Relaxed point defects in Ca2NBr (R-3m)

Each is one defect in a periodic cell, named by the atoms that it adds and removes. Nearby atoms may have rearranged, and its site needn't be the most stable one. Unless it was free, the lattice is the bulk crystal's, which may come from another functional.

N in place of one Ca atom (Br12Ca23N13, charge -1, atomic moments summing to 1.2 μB), loosely relaxed in r2SCAN:
48
Lattice="-7.4021 2.1368 -6.8606 -1.8505 -7.4788 -6.8606 -9.2526 1.0684 6.8606" pbc="T T T"
Ca -11.011 -4.355 -11.333
N -9.257 -2.976 -10.397
Ca -11.097 -2.169 -9.086
Ca -7.487 -2.14 -9.026
Ca -5.313 -5.146 -8.854
Br -9.392 -1.099 -6.919
Br -1.896 -7.462 -6.818
Br -14.871 -4.255 -6.779
Br -11.144 -4.267 -6.829
Br -7.422 -4.255 -6.812
Br -5.605 -1.06 -6.832
Br -3.655 -4.208 -6.741
Ca -7.793 -0.121 -4.759
Ca -11.277 -0.011 -4.676
Ca -7.41 -6.394 -4.629
Ca -12.984 -3.202 -4.624
Ca -9.31 -3.239 -4.628
Ca -5.605 -3.197 -4.615
Ca -16.764 -3.126 -4.492
N -5.958 0.8 -3.873
N -9.527 0.933 -3.582
N -12.926 -5.312 -3.371
N -9.267 -5.325 -3.387
N -5.563 -5.341 -3.384
N -11.176 -2.157 -3.394
N -14.827 -2.092 -3.361
N -7.484 -2.143 -3.408
N -3.789 -2.045 -3.401
N -13.048 1.096 -3.394
N -5.067 1.271 -3.104
Ca -7.429 -4.277 -2.196
Ca -11.085 -4.244 -2.171
Ca -5.661 -1.065 -2.191
Ca -12.988 -1.003 -2.186
Ca -9.314 -0.993 -2.2
Ca -1.896 -1.028 -2.17
Ca -11.094 2.118 -2.212
Ca -14.839 2.158 -2.165
Br -9.268 -3.186 0.031
Br -5.634 -3.194 -0.011
Br -11.129 0.049 0.027
Br -7.425 0.045 0.019
Br -3.726 0.038 0.026
Ca -11.12 -2.04 2.23
Ca -12.892 1.072 2.233
Ca -9.24 1.106 2.238
Ca -7.48 -2.09 2.256
N -9.286 -0.998 3.485

N in place of one Ca atom (Br12Ca23N13, charge -3), loosely relaxed in r2SCAN:
48
Lattice="-7.4021 2.1368 -6.8606 -1.8505 -7.4788 -6.8606 -9.2526 1.0684 6.8606" pbc="T T T"
Br -9.229 -5.327 -13.646
Ca -10.93 -4.346 -11.288
N -9.176 -2.904 -10.405
Ca -5.571 -5.377 -9.055
Ca -10.99 -2.172 -9.075
Ca -7.434 -2.135 -9.057
Br -14.787 -4.263 -6.876
Br -9.223 -1.049 -6.872
Br -7.373 -4.258 -6.771
Br -11.066 -4.231 -6.745
Ca -11.281 -0.104 -4.755
Ca -7.318 -6.428 -4.606
Ca -12.958 -3.248 -4.618
Ca -5.508 -3.183 -4.599
Ca -9.227 -3.129 -4.603
Ca -16.743 -3.257 -4.449
Ca -7.382 0.18 -4.435
N -9.67 0.829 -3.775
N -5.253 0.982 -3.55
N -12.866 -5.346 -3.39
N -9.186 -5.309 -3.389
N -5.495 -5.329 -3.384
N -11.167 -2.206 -3.421
N -14.81 -2.146 -3.382
N -7.36 -2.096 -3.389
N -3.669 -2.12 -3.406
N -13.045 1.051 -3.423
N -8.678 1.396 -2.898
Ca -11.061 -4.242 -2.191
Ca -7.359 -4.249 -2.205
Ca -12.959 -1.069 -2.212
Ca -1.821 -1.052 -2.212
Ca -9.193 -0.882 -2.23
Ca -5.526 -0.949 -2.216
Ca -10.914 2.093 -2.229
Ca -14.759 2.151 -2.189
Br -12.925 -3.211 0.007
Br -9.232 -3.191 -0.017
Br -5.58 -3.219 -0.045
Br -14.787 0.026 0.012
Br -11.059 0.03 -0.045
Br -3.664 0.018 -0.009
Br -7.35 0.007 0.122
Ca -7.441 -2.126 2.247
Ca -11.076 -2.048 2.178
Ca -12.859 1.047 2.18
Ca -9.166 1.121 2.244
N -9.214 -0.989 3.466

N in place of one Ca atom (Br12Ca23N13, charge -5), loosely relaxed in r2SCAN:
48
Lattice="-7.4021 2.1368 -6.8606 -1.8505 -7.4788 -6.8606 -9.2526 1.0684 6.8606" pbc="T T T"
Ca -8.026 -4.284 -10.89
N -10.205 -4.784 -10.262
N -8.773 -2.313 -10.223
Ca -10.698 -2.648 -9.28
Ca -5.604 -5.333 -9.048
Ca -7.164 -1.881 -8.931
Br -14.729 -4.308 -6.908
Br -12.993 -1.171 -6.904
Br -7.403 2.063 -6.851
Br -7.368 -4.248 -6.819
Br -9.225 -1.072 -6.811
Br -11.057 -4.23 -6.717
Ca -3.939 -6.245 -5.044
Ca -7.403 -6.484 -4.654
Ca -11.29 -0.288 -4.706
Ca -13.047 -3.299 -4.568
Ca -9.189 -3.174 -4.576
Ca -5.552 -3.146 -4.589
Ca -7.699 0.576 -4.002
N -5.592 -5.34 -3.649
N -13.074 0.992 -3.572
N -3.711 -2.038 -3.532
N -12.947 -5.403 -3.375
N -9.175 -5.328 -3.414
N -11.214 -2.467 -3.408
N -7.365 -2.294 -3.258
N -9.774 0.186 -3.333
N -5.346 0.968 -3.343
N -14.682 -2.09 -3.249
Ca -10.395 2.06 -2.416
Ca -1.856 -1.155 -2.255
Ca -11.121 -4.405 -2.197
Ca -7.271 -4.385 -2.231
Ca -5.544 -1.083 -2.248
Ca -12.844 -1.021 -2.242
Ca -14.673 2.176 -2.236
Ca -9.32 -1.445 -2.067
Br -12.882 -3.075 -0.065
Br -3.766 -0.124 -0.065
Br -7.434 -0.051 0.008
Br -11.019 0.121 -0.04
Br -9.279 -3.423 0.131
Br -14.698 0.084 0.06
Ca -7.485 -2.188 2.243
Ca -11.014 -1.82 2.155
Ca -12.983 1.123 2.224
Ca -9.171 1.151 2.234
N -9.092 -0.781 3.458

N in place of one Ca atom (Br12Ca23N13, charge +2, atomic moments summing to 0.7 μB), loosely relaxed in r2SCAN:
48
Lattice="-7.4021 2.1368 -6.8606 -1.8505 -7.4788 -6.8606 -9.2526 1.0684 6.8606" pbc="T T T"
N -9.66 -5.034 -10.3
N -9.53 -3.715 -10.284
Ca -5.534 -5.383 -9.02
Ca -11.222 -2.161 -8.99
Ca -7.293 -2.176 -8.94
Br -14.832 -4.269 -6.852
Br -1.887 -7.463 -6.82
Br -11.096 -4.259 -6.828
Br -7.392 -4.286 -6.82
Br -13.013 -1.101 -6.848
Br -9.243 -1.053 -6.808
Ca -4.048 -6.171 -4.885
Ca -7.508 -6.386 -4.673
Ca -9.261 -3.174 -4.672
Ca -11.264 -0.082 -4.732
Ca -16.622 -3.384 -4.564
Ca -12.956 -3.252 -4.62
Ca -5.62 -3.116 -4.642
Ca -7.261 0.106 -4.556
N -5.287 0.901 -3.562
N -12.91 -5.364 -3.396
N -9.274 -5.345 -3.394
N -5.614 -5.287 -3.429
N -3.652 -2.259 -3.406
N -14.862 -2.169 -3.379
N -11.055 -2.039 -3.41
N -7.427 -2.04 -3.375
N -12.871 1.087 -3.422
N -8.888 1.689 -3.397
Ca -11.106 -4.289 -2.19
Ca -7.466 -4.26 -2.202
Ca -5.556 -1.051 -2.151
Ca -1.826 -1.116 -2.164
Ca -12.933 -1.037 -2.199
Ca -14.819 2.133 -2.19
Ca -11.149 2.28 -2.163
Ca -9.201 -1.172 -2.087
Br -12.946 -3.101 -0.019
Br -3.747 -0.057 0.005
Br -14.79 0.043 0.016
Br -11.064 0.021 -0.045
Br -7.414 -0.012 0.034
Br -9.287 -3.268 0.08
Ca -7.448 -2.159 2.225
Ca -11.095 -2.037 2.176
Ca -12.822 1.005 2.178
Ca -9.226 1.101 2.202
N -9.289 -1.185 3.47

N in place of one Ca atom (Br12Ca23N13, charge -2, atomic moments summing to 0.6 μB), loosely relaxed in r2SCAN:
48
Lattice="-7.4021 2.1368 -6.8606 -1.8505 -7.4788 -6.8606 -9.2526 1.0684 6.8606" pbc="T T T"
Ca -11.002 -4.359 -11.316
N -9.276 -2.974 -10.366
Ca -11.109 -2.135 -9.091
Ca -7.48 -2.145 -9.047
Ca -5.328 -5.193 -8.874
Br -1.913 -7.447 -6.856
Br -9.378 -1.092 -6.921
Br -5.611 -1.051 -6.851
Br -14.886 -4.251 -6.784
Br -11.159 -4.254 -6.814
Br -7.417 -4.249 -6.792
Br -3.65 -4.204 -6.751
Ca -7.755 -0.091 -4.743
Ca -11.273 -0.017 -4.667
Ca -7.406 -6.391 -4.626
Ca -12.996 -3.198 -4.611
Ca -9.307 -3.232 -4.631
Ca -5.603 -3.176 -4.605
Ca -16.786 -3.268 -4.402
N -5.999 0.797 -3.87
N -9.556 0.935 -3.563
N -12.884 -5.313 -3.388
N -9.258 -5.332 -3.392
N -5.569 -5.341 -3.378
N -11.179 -2.159 -3.394
N -7.518 -2.184 -3.419
N -3.764 -2.062 -3.421
N -13.049 1.106 -3.391
N -14.798 -2.052 -3.344
N -4.994 1.266 -3.124
Ca -5.637 -0.923 -2.259
Ca -11.086 -4.252 -2.183
Ca -7.428 -4.255 -2.188
Ca -12.998 -1.012 -2.184
Ca -9.309 -1.007 -2.218
Ca -1.901 -1.018 -2.193
Ca -11.107 2.117 -2.209
Ca -14.843 2.16 -2.173
Br -9.277 -3.201 0.033
Br -5.628 -3.179 -0.018
Br -11.133 0.044 0.022
Br -7.43 0.03 0.043
Br -3.711 0.021 0.056
Ca -11.117 -2.066 2.23
Ca -12.926 1.081 2.239
Ca -9.237 1.106 2.237
Ca -7.482 -2.11 2.257
N -9.283 -0.998 3.477

N in place of one Ca atom (Br12Ca23N13, charge -4, atomic moments summing to 0.8 μB), loosely relaxed in r2SCAN:
48
Lattice="-7.4021 2.1368 -6.8606 -1.8505 -7.4788 -6.8606 -9.2526 1.0684 6.8606" pbc="T T T"
Ca -7.734 -4.359 -11.079
N -9.042 -2.596 -10.481
N -10.014 -4.825 -10.04
Ca -10.862 -2.375 -9.183
Ca -7.38 -2.015 -9.065
Ca -5.59 -5.378 -9.016
Br -14.789 -4.307 -6.859
Br -12.984 -1.155 -6.899
Br -9.256 -1.084 -6.883
Br -7.389 -4.271 -6.79
Br -7.39 2.07 -6.817
Br -11.072 -4.209 -6.654
Ca -3.683 -6.146 -4.881
Ca -11.286 -0.202 -4.695
Ca -7.333 -6.491 -4.601
Ca -13.044 -3.301 -4.576
Ca -9.189 -3.174 -4.58
Ca -5.578 -3.143 -4.589
Ca -7.556 0.547 -4.008
N -13.134 0.962 -3.572
N -5.506 -5.322 -3.545
N -3.692 -2.111 -3.46
N -12.909 -5.402 -3.381
N -9.185 -5.356 -3.403
N -11.227 -2.37 -3.395
N -9.689 0.371 -3.423
N -5.265 0.919 -3.371
N -7.373 -2.265 -3.263
N -14.828 -2.153 -3.324
Ca -12.961 -1.039 -2.253
Ca -10.307 2.144 -2.31
Ca -11.105 -4.363 -2.2
Ca -7.307 -4.367 -2.203
Ca -5.511 -1.096 -2.203
Ca -1.854 -1.098 -2.227
Ca -14.714 2.118 -2.232
Ca -9.348 -1.33 -2.129
Br -12.918 -3.087 -0.08
Br -11.061 0.122 -0.074
Br -9.276 -3.354 0.045
Br -14.797 0.031 -0.003
Br -7.411 -0.029 0.009
Br -3.682 -0.044 0.03
Ca -11.061 -1.859 2.109
Ca -7.497 -2.182 2.187
Ca -12.949 1.059 2.208
Ca -9.167 1.108 2.237
N -9.189 -0.92 3.455

Br in place of one Ca atom (Br13Ca23N12, charge +3), loosely relaxed in r2SCAN:
48
Lattice="-7.4021 2.1368 -6.8606 -1.8505 -7.4788 -6.8606 -9.2526 1.0684 6.8606" pbc="T T T"
Br -9.253 -5.327 -13.688
N -9.251 -3.592 -10.253
Br -9.246 -5.337 -9.606
Ca -5.535 -5.244 -8.968
Ca -11.192 -2.154 -8.99
Ca -7.323 -2.148 -8.982
Br -9.284 -1.073 -6.868
Br -14.819 -4.279 -6.838
Br -11.108 -4.261 -6.823
Br -7.395 -4.253 -6.812
Ca -3.817 -6.337 -4.774
Ca -16.536 -3.118 -4.753
Ca -7.412 -0.122 -4.781
Ca -7.433 -6.4 -4.673
Ca -9.271 -3.219 -4.67
Ca -5.563 -3.203 -4.655
Ca -11.24 -0.064 -4.734
Ca -12.936 -3.208 -4.643
N -13.049 -5.317 -3.402
N -9.277 -5.342 -3.4
N -5.506 -5.345 -3.415
N -14.834 -2.143 -3.41
N -11.06 -2.05 -3.423
N -7.394 -2.077 -3.418
N -3.705 -2.122 -3.421
N -12.869 1.086 -3.425
N -8.905 1.274 -3.397
N -5.873 1.26 -3.405
Ca -11.106 -4.263 -2.192
Ca -7.445 -4.28 -2.216
Ca -9.202 -1.105 -2.151
Ca -12.91 -1.027 -2.193
Ca -1.858 -1.049 -2.153
Ca -14.812 2.152 -2.193
Ca -5.627 -1.115 -2.125
Ca -11.124 2.221 -2.147
Br -12.915 -3.158 0.026
Br -9.283 -3.187 0.023
Br -5.607 -3.221 -0.004
Br -14.765 0.026 0.024
Br -11.075 0.038 -0.009
Br -7.417 0.005 0.043
Br -3.731 -0.007 -0.002
Ca -7.416 -2.1 2.223
Ca -11.095 -1.973 2.17
Ca -12.852 1.041 2.19
Ca -9.24 1.101 2.212
N -9.299 -1.131 3.455

Br in place of one Ca atom (Br13Ca23N12, charge -1), relaxed in r2SCAN:
48
Lattice="-7.4021 2.1368 -6.8606 -1.8505 -7.4788 -6.8606 -9.2526 1.0684 6.8606" pbc="T T T"
Br -9.266 -5.339 -13.649
N -9.157 -2.93 -10.353
Br -9.947 -5.097 -9.735
Ca -5.588 -5.413 -9.075
Ca -11.045 -2.176 -9.076
Ca -7.375 -2.142 -9.024
Br -14.805 -4.271 -6.877
Br -12.953 -1.082 -6.859
Br -7.394 -4.278 -6.818
Br -9.23 -1.06 -6.819
Br -11.153 -4.223 -6.688
Ca -3.861 -6.202 -4.865
Ca -7.433 -6.41 -4.66
Ca -12.974 -3.248 -4.598
Ca -9.237 -3.203 -4.635
Ca -5.566 -3.148 -4.628
Ca -11.161 -0.088 -4.649
Ca -16.703 -3.304 -4.504
Ca -7.34 0.051 -4.509
N -5.286 0.905 -3.566
N -5.551 -5.338 -3.497
N -12.884 -5.37 -3.377
N -9.218 -5.333 -3.398
N -14.808 -2.158 -3.381
N -11.114 -2.182 -3.391
N -3.663 -2.184 -3.404
N -7.375 -2.136 -3.386
N -9.452 0.769 -3.413
N -12.953 1.065 -3.414
Ca -11.09 -4.293 -2.189
Ca -7.375 -4.279 -2.21
Ca -12.956 -1.072 -2.206
Ca -1.822 -1.086 -2.198
Ca -5.503 -1.025 -2.209
Ca -14.777 2.14 -2.191
Ca -11.064 2.135 -2.231
Ca -9.24 -1.169 -2.133
Br -9.247 -3.27 0.043
Br -12.944 -3.128 -0.039
Br -14.798 0.027 0.01
Br -11.061 0.003 -0.028
Br -7.403 -0.013 0.044
Br -3.708 -0.033 0.011
Ca -11.048 -2.058 2.207
Ca -7.415 -2.148 2.231
Ca -12.845 1.012 2.175
Ca -9.205 1.085 2.23
N -9.201 -1.036 3.467

Br in place of one Ca atom (Br13Ca23N12, charge -3), loosely relaxed in r2SCAN:
48
Lattice="-7.4021 2.1368 -6.8606 -1.8505 -7.4788 -6.8606 -9.2526 1.0684 6.8606" pbc="T T T"
Br -9.255 -5.343 -13.657
Ca -10.974 -4.32 -11.357
N -9.223 -2.767 -10.604
Ca -10.971 -2.156 -9.151
Ca -5.639 -5.412 -9.095
Br -9.348 -5.304 -9.095
Ca -7.521 -2.142 -9.115
Br -14.81 -4.258 -6.894
Br -9.259 -1.07 -6.895
Br -11.22 -4.181 -6.613
Br -7.305 -4.215 -6.635
Ca -11.304 -0.11 -4.765
Ca -7.37 -6.414 -4.616
Ca -13.023 -3.248 -4.572
Ca -9.249 -3.161 -4.617
Ca -5.506 -3.164 -4.598
Ca -16.787 -3.261 -4.458
Ca -7.411 0.156 -4.452
N -9.638 0.837 -3.757
N -5.199 0.9 -3.679
N -12.88 -5.351 -3.383
N -9.2 -5.299 -3.385
N -5.501 -5.348 -3.413
N -14.87 -2.151 -3.37
N -11.185 -2.198 -3.386
N -7.397 -2.096 -3.393
N -3.68 -2.108 -3.417
N -13.049 1.052 -3.4
Ca -9.295 -0.969 -2.302
Ca -5.508 -0.958 -2.27
Ca -11.01 2.073 -2.307
Ca -11.103 -4.256 -2.175
Ca -7.365 -4.253 -2.205
Ca -13.01 -1.081 -2.201
Ca -1.845 -1.053 -2.21
Ca -14.787 2.15 -2.179
Br -5.595 -3.222 -0.068
Br -11.052 0.058 -0.12
Br -12.97 -3.193 -0.024
Br -9.248 -3.193 -0.048
Br -14.815 0.01 -0.018
Br -3.708 0.016 -0.022
Br -7.387 -0.094 0.215
Ca -11.091 -1.943 2.085
Ca -12.823 1.02 2.108
Ca -7.479 -2.145 2.27
Ca -9.177 1.128 2.264
N -9.226 -0.974 3.475

Br in place of one Ca atom (Br13Ca23N12, charge +2, atomic moments summing to 0.7 μB), loosely relaxed in r2SCAN:
48
Lattice="-7.4021 2.1368 -6.8606 -1.8505 -7.4788 -6.8606 -9.2526 1.0684 6.8606" pbc="T T T"
Br -9.272 -5.323 -13.663
N -9.358 -3.386 -10.317
Br -9.583 -5.141 -9.576
Ca -5.509 -5.333 -9.013
Ca -11.193 -2.134 -8.999
Ca -7.327 -2.149 -8.978
Br -14.819 -4.267 -6.85
Br -7.407 -4.273 -6.836
Br -9.248 -1.052 -6.832
Br -11.173 -4.218 -6.739
Ca -3.906 -6.273 -4.822
Ca -7.466 -6.391 -4.669
Ca -16.578 -3.249 -4.664
Ca -9.265 -3.179 -4.661
Ca -5.58 -3.174 -4.65
Ca -11.189 -0.025 -4.689
Ca -7.323 -0.019 -4.679
Ca -12.943 -3.203 -4.616
N -5.333 0.945 -3.587
N -9.134 1.275 -3.467
N -12.94 -5.338 -3.392
N -9.257 -5.332 -3.396
N -5.551 -5.327 -3.428
N -14.854 -2.153 -3.401
N -3.672 -2.194 -3.412
N -7.403 -2.062 -3.409
N -11.063 -2.037 -3.401
N -12.897 1.086 -3.418
Ca -11.093 -4.269 -2.192
Ca -7.44 -4.257 -2.202
Ca -5.551 -1.094 -2.162
Ca -1.827 -1.087 -2.171
Ca -12.933 -1.033 -2.192
Ca -14.811 2.145 -2.196
Ca -11.153 2.226 -2.159
Ca -9.207 -1.109 -2.138
Br -9.271 -3.22 0.043
Br -5.586 -3.2 0.023
Br -12.938 -3.14 0.002
Br -14.773 0.026 0.014
Br -11.061 0.014 -0.014
Br -7.412 0.014 0.015
Br -3.728 -0.017 -0.008
Ca -11.096 -2.066 2.202
Ca -7.424 -2.131 2.216
Ca -12.813 1.015 2.172
Ca -9.229 1.103 2.213
N -9.28 -1.142 3.456

Br in place of one Ca atom (Br13Ca23N12, charge -2, atomic moments summing to 0.7 μB), loosely relaxed in r2SCAN:
48
Lattice="-7.4021 2.1368 -6.8606 -1.8505 -7.4788 -6.8606 -9.2526 1.0684 6.8606" pbc="T T T"
Br -9.241 -5.322 -13.687
Ca -10.987 -4.234 -11.436
N -9.204 -2.872 -10.498
Br -9.853 -5.674 -9.092
Ca -5.605 -5.389 -9.077
Ca -10.995 -2.153 -9.107
Ca -7.48 -2.136 -9.077
Br -14.791 -4.245 -6.896
Br -9.241 -1.042 -6.877
Br -7.381 -4.245 -6.774
Br -11.203 -4.125 -6.588
Ca -11.327 -0.114 -4.771
Ca -7.375 -6.393 -4.632
Ca -13.004 -3.226 -4.565
Ca -9.236 -3.167 -4.633
Ca -5.521 -3.17 -4.62
Ca -7.325 0.099 -4.579
Ca -16.739 -3.239 -4.501
N -9.611 0.874 -3.92
N -5.252 0.967 -3.639
N -12.881 -5.333 -3.379
N -9.194 -5.292 -3.386
N -5.5 -5.346 -3.425
N -14.833 -2.138 -3.364
N -11.136 -2.135 -3.382
N -7.391 -2.07 -3.421
N -3.692 -2.117 -3.42
N -12.982 1.061 -3.384
Ca -9.252 -0.984 -2.281
Ca -11.047 2.122 -2.28
Ca -11.086 -4.241 -2.187
Ca -7.366 -4.238 -2.215
Ca -12.987 -1.073 -2.172
Ca -1.84 -1.047 -2.212
Ca -5.522 -0.943 -2.245
Ca -14.775 2.159 -2.185
Br -5.595 -3.216 -0.061
Br -11.029 0.059 -0.085
Br -12.953 -3.19 0.004
Br -9.241 -3.185 -0.038
Br -14.803 0.017 0.002
Br -3.683 0.022 -0.015
Br -7.336 -0.133 0.275
Ca -11.076 -2 2.144
Ca -12.838 1.046 2.142
Ca -7.46 -2.149 2.294
Ca -9.181 1.127 2.255
N -9.219 -0.985 3.484

Ca in place of one N atom (Br12Ca25N11, charge +1, atomic moments summing to 0.8 μB), loosely relaxed in r2SCAN:
48
Lattice="-7.4021 2.1368 -6.8606 -1.8505 -7.4788 -6.8606 -9.2526 1.0684 6.8606" pbc="T T T"
Br -9.245 -5.353 -13.61
Ca -11.09 -4.318 -11.456
N -9.264 -3.26 -10.245
Ca -5.518 -5.356 -9.084
Ca -9.234 -5.375 -9.029
Ca -7.386 -2.195 -9.046
Ca -11.072 -2.148 -9.031
Br -14.829 -4.278 -6.88
Br -11.106 -4.306 -6.937
Br -7.349 -4.292 -6.906
Br -9.223 -0.972 -6.931
Br -12.891 -1.052 -6.843
Br -5.547 -1.089 -6.838
Br -3.795 -4.243 -6.744
Ca -8.829 -2.83 -4.815
Ca -7.285 -6.468 -4.716
Ca -13.127 -3.131 -4.72
Ca -16.664 -3.222 -4.615
Ca -5.453 -3.184 -4.601
Ca -14.753 -0.058 -4.636
Ca -11.064 -0.026 -4.641
Ca -7.301 0.088 -4.607
Ca -10.744 -4.505 -4.146
N -12.882 -5.303 -3.52
N -11.081 -2.237 -3.485
N -5.547 -5.345 -3.409
N -14.787 -2.156 -3.421
N -7.239 -2.06 -3.438
N -3.616 -2.127 -3.419
N -12.935 1.035 -3.436
N -9.238 1.017 -3.409
N -5.481 1.083 -3.412
Ca -7.279 -4.185 -2.166
Ca -12.953 -1.091 -2.235
Ca -9.208 -1.127 -2.213
Ca -5.444 -1.037 -2.193
Ca -1.745 -1.025 -2.244
Ca -14.825 2.017 -2.189
Ca -11.113 2.114 -2.203
Ca -11.197 -4.158 -1.705
Br -11.179 -0.09 -0.1
Br -7.347 -0.077 -0.073
Br -3.626 -0.007 -0.013
Br -9.202 -3.174 0.124
Ca -9.359 0.494 1.989
Ca -12.911 1.069 2.194
Ca -11.129 -2.266 2.264
N -9.231 -1.23 3.411

Ca in place of one N atom (Br12Ca25N11, charge +3), relaxed in r2SCAN:
48
Lattice="-7.4021 2.1368 -6.8606 -1.8505 -7.4788 -6.8606 -9.2526 1.0684 6.8606" pbc="T T T"
Ca -11.084 -4.324 -11.47
N -9.254 -3.258 -10.269
Ca -9.228 -5.361 -9.037
Ca -5.561 -5.347 -9.045
Ca -7.405 -2.202 -9.032
Ca -11.063 -2.148 -9.049
Br -11.135 -4.297 -7.046
Br -14.835 -4.293 -6.903
Br -9.229 -0.99 -6.918
Br -7.391 -4.308 -6.829
Br -3.799 -4.252 -6.772
Br -5.552 -1.11 -6.826
Br -12.89 -1.043 -6.827
Br -7.372 2.116 -6.836
Ca -8.772 -2.761 -4.792
Ca -7.245 -6.491 -4.699
Ca -13.254 -3.094 -4.746
Ca -16.687 -3.218 -4.633
Ca -5.439 -3.186 -4.6
Ca -14.766 -0.045 -4.643
Ca -11.043 -0.033 -4.638
Ca -7.275 0.107 -4.61
Ca -10.886 -4.363 -4.369
N -12.736 -5.333 -3.5
N -10.984 -2.305 -3.459
N -5.565 -5.349 -3.413
N -14.797 -2.158 -3.406
N -7.245 -2.074 -3.371
N -3.604 -2.121 -3.427
N -12.943 1.023 -3.416
N -9.221 1 -3.425
N -5.456 1.091 -3.408
Ca -12.962 -1.089 -2.215
Ca -9.169 -1.061 -2.163
Ca -1.798 -1.086 -2.203
Ca -5.437 -1.033 -2.167
Ca -14.796 1.949 -2.154
Ca -11.103 2.097 -2.206
Ca -7.219 -4.197 -2.135
Ca -11.243 -4.165 -1.748
Br -11.176 -0.095 -0.092
Br -9.191 -3.2 0.049
Br -7.349 -0.013 0.024
Br -3.627 -0.006 0
Ca -9.414 0.484 2.02
Ca -11.128 -2.278 2.242
Ca -12.923 1.054 2.197
N -9.217 -1.191 3.446

Ca in place of one N atom (Br12Ca25N11, charge +5), loosely relaxed in r2SCAN:
48
Lattice="-7.4021 2.1368 -6.8606 -1.8505 -7.4788 -6.8606 -9.2526 1.0684 6.8606" pbc="T T T"
Ca -11.067 -4.328 -11.486
N -9.267 -3.269 -10.279
Ca -7.437 -2.208 -9.077
Ca -11.052 -2.133 -9.056
Ca -9.263 -5.354 -9.037
Ca -5.682 -5.291 -8.997
Br -11.173 -4.283 -6.999
Br -9.233 -0.881 -7.04
Br -14.849 -4.288 -6.928
Br -5.636 -1.147 -6.811
Br -12.853 -1.009 -6.795
Br -7.54 -4.288 -6.703
Br -3.907 -4.24 -6.748
Ca -8.808 -2.457 -4.865
Ca -7.095 -6.589 -4.788
Ca -16.645 -3.209 -4.671
Ca -13.079 -3.199 -4.747
Ca -5.486 -3.181 -4.588
Ca -11.048 -0.016 -4.648
Ca -7.249 0.18 -4.616
Ca -10.507 -4.562 -4.36
N -12.465 -5.373 -3.584
N -10.853 -2.468 -3.548
N -3.596 -2.086 -3.477
N -9.233 0.978 -3.46
N -5.619 -5.356 -3.404
N -14.749 -2.207 -3.422
N -12.964 1.035 -3.44
N -5.452 1.103 -3.416
N -7.25 -2.097 -3.32
Ca -1.755 -1.044 -2.265
Ca -13.06 -1.073 -2.237
Ca -5.423 -1.01 -2.167
Ca -11.125 2.105 -2.184
Ca -9.149 -1.071 -2.149
Ca -14.816 1.817 -2.102
Ca -7.11 -4.12 -2.023
Ca -11.432 -4.059 -1.785
Br -11.286 -0.153 -0.218
Br -11.047 -6.378 -0.058
Br -3.575 0.005 -0.061
Br -9.234 -3.201 -0.027
Br -7.381 0.047 0.101
Ca -9.631 0.376 1.877
Ca -11.17 -2.32 2.215
Ca -7.374 -2.204 2.154
Ca -12.972 1.049 2.154
N -9.173 -1.184 3.416

Ca in place of one N atom (Br12Ca25N11, charge -1), relaxed in r2SCAN:
48
Lattice="-7.4021 2.1368 -6.8606 -1.8505 -7.4788 -6.8606 -9.2526 1.0684 6.8606" pbc="T T T"
N -9.232 -3.233 -10.297
Ca -9.26 -5.346 -9.065
Ca -5.598 -5.327 -9.11
Ca -7.411 -2.183 -9.113
Ca -11.055 -2.126 -9.085
Br -11.101 -4.269 -6.928
Br -7.421 -4.283 -6.915
Br -9.224 -0.979 -6.925
Br -18.483 -4.263 -6.832
Br -14.796 -4.284 -6.802
Br -3.788 -4.25 -6.813
Br -5.578 -1.145 -6.814
Br -12.856 -1.014 -6.819
Ca -7.124 -6.554 -4.767
Ca -9.234 -2.883 -4.771
Ca -16.647 -3.199 -4.676
Ca -12.921 -3.245 -4.698
Ca -3.647 -6.421 -4.627
Ca -5.614 -3.24 -4.634
Ca -11.086 0.011 -4.6
Ca -7.385 0.054 -4.623
N -13.065 -5.324 -3.458
N -14.797 -2.135 -3.452
N -5.433 -5.357 -3.425
Ca -9.271 -5.34 -3.443
N -11.12 -2.099 -3.432
N -3.699 -2.137 -3.435
N -7.359 -2.029 -3.428
N -12.932 1.028 -3.439
N -9.261 1.066 -3.431
N -5.564 1.101 -3.438
Ca -12.975 -1.081 -2.28
Ca -9.228 -1.101 -2.181
Ca -5.521 -1.031 -2.224
Ca -1.783 -1.028 -2.245
Ca -11.128 2.183 -2.181
Ca -11.384 -4.12 -2.1
Ca -7.142 -4.125 -2.096
Ca -14.809 1.821 -2.107
Br -11.198 -0.055 -0.067
Br -7.397 -0.015 -0.067
Br -3.615 -0.02 -0.061
Br -9.256 -3.187 0.051
Ca -9.522 0.911 2.072
Ca -11.137 -2.175 2.208
Ca -7.418 -2.099 2.163
Ca -13.002 1.055 2.21
N -9.293 -1.171 3.404
